Relaxed structures: Fm-3m Mg2Ge(110) on C2/m SrBi2O4(100)

1 cell of Mg2Ge(110) on 1 of SrBi2O4(100), with [1-10] along [010]; the film is strained by −3.3% and −4.8% in the plane and +2.0% along its normal. The learned potential PET-MAD placed the film on the substrate, for up to three pairs of terminations. DFT then relaxed up to 6 Å on each side of the interface, with the rest of the substrate held and the rest of the film rigid, and the same atoms of each slab alone.

The interface (8 Bi, 10 Ge, 20 Mg, 16 O and 4 Sr atoms), relaxed in r2SCAN+rVV10:
58
Lattice="4.3374 0 0 0 6.0357 0 0 0 53.76" pbc="T T F"
Bi 2.169 3.102 7.123
O 0.003 3.734 7.42
O 2.171 5.21 7.467
Bi 4.337 5.894 7.548
O 2.171 2.382 9.017
O 0.001 5.843 9.562
Sr 0.001 3.428 10.181
Sr 2.17 0.557 10.703
O 2.169 4.189 11.331
O 0 1.597 11.871
Bi 2.169 4.112 13.346
O 2.169 0.244 13.498
O 0 4.797 13.492
Bi 0 0.891 13.785
Bi 0 3.786 16.674
O 2.169 4.433 16.96
O 0 5.916 16.966
Bi 2.169 0.565 17.113
O 0 3.08 18.588
O 2.162 0.577 19.144
Sr 2.244 4.163 19.723
Sr 4.255 1.163 20.292
O 0.169 4.822 20.743
O 2.915 2.806 21.958
O 2.604 6.017 22.254
Bi 4.021 4.518 22.712
Bi 2.118 1.575 23.631
O 3.938 1.357 24.698
Ge 1.963 4.341 25.794
Mg 4.133 2.823 26.023
Mg 4.119 5.884 25.962
Mg 1.986 2.832 28.238
Mg 1.988 5.79 28.225
Ge 4.159 1.292 28.287
Mg 4.164 2.784 30.558
Ge 1.995 4.312 30.55
Mg 4.163 5.836 30.556
Ge 4.164 1.291 32.847
Mg 1.995 2.815 32.846
Mg 1.997 5.803 32.847
Mg 4.165 2.785 35.134
Ge 1.996 4.309 35.133
Mg 4.163 5.833 35.133
Ge 4.164 1.291 37.42
Mg 1.995 2.815 37.42
Mg 1.997 5.803 37.421
Mg 4.165 2.785 39.708
Ge 1.996 4.309 39.707
Mg 4.163 5.833 39.707
Ge 4.164 1.291 41.994
Mg 1.995 2.815 41.994
Mg 1.997 5.803 41.995
Mg 4.166 2.762 44.308
Ge 1.996 4.309 44.319
Mg 4.167 5.857 44.309
Mg 1.997 2.731 46.515
Mg 1.997 5.89 46.517
Ge 4.167 1.293 46.625

The strained slab of Fm-3m Mg2Ge(110) alone (10 Ge and 20 Mg atoms), relaxed in r2SCAN+rVV10:
30
Lattice="4.3374 0 0 0 6.0357 0 0 0 34.56" pbc="T T F"
Ge 2.019 4.288 6.906
Mg 4.187 2.847 7.034
Mg 4.188 5.727 7.037
Ge 4.188 1.27 9.236
Mg 2.019 2.821 9.25
Mg 2.019 5.755 9.251
Mg 4.187 2.769 11.555
Ge 2.018 4.287 11.571
Mg 4.187 5.805 11.556
Ge 4.187 1.27 13.842
Mg 2.017 2.794 13.842
Mg 2.019 5.781 13.842
Mg 4.188 2.764 16.129
Ge 2.018 4.288 16.129
Mg 4.186 5.812 16.129
Ge 4.187 1.27 18.416
Mg 2.017 2.794 18.416
Mg 2.019 5.781 18.416
Mg 4.188 2.764 20.703
Ge 2.018 4.288 20.703
Mg 4.186 5.812 20.703
Ge 4.187 1.27 22.99
Mg 2.017 2.794 22.99
Mg 2.019 5.781 22.99
Mg 4.189 2.74 25.304
Ge 2.019 4.287 25.314
Mg 4.189 5.835 25.305
Mg 2.019 2.709 27.511
Mg 2.02 5.869 27.513
Ge 4.19 1.272 27.62
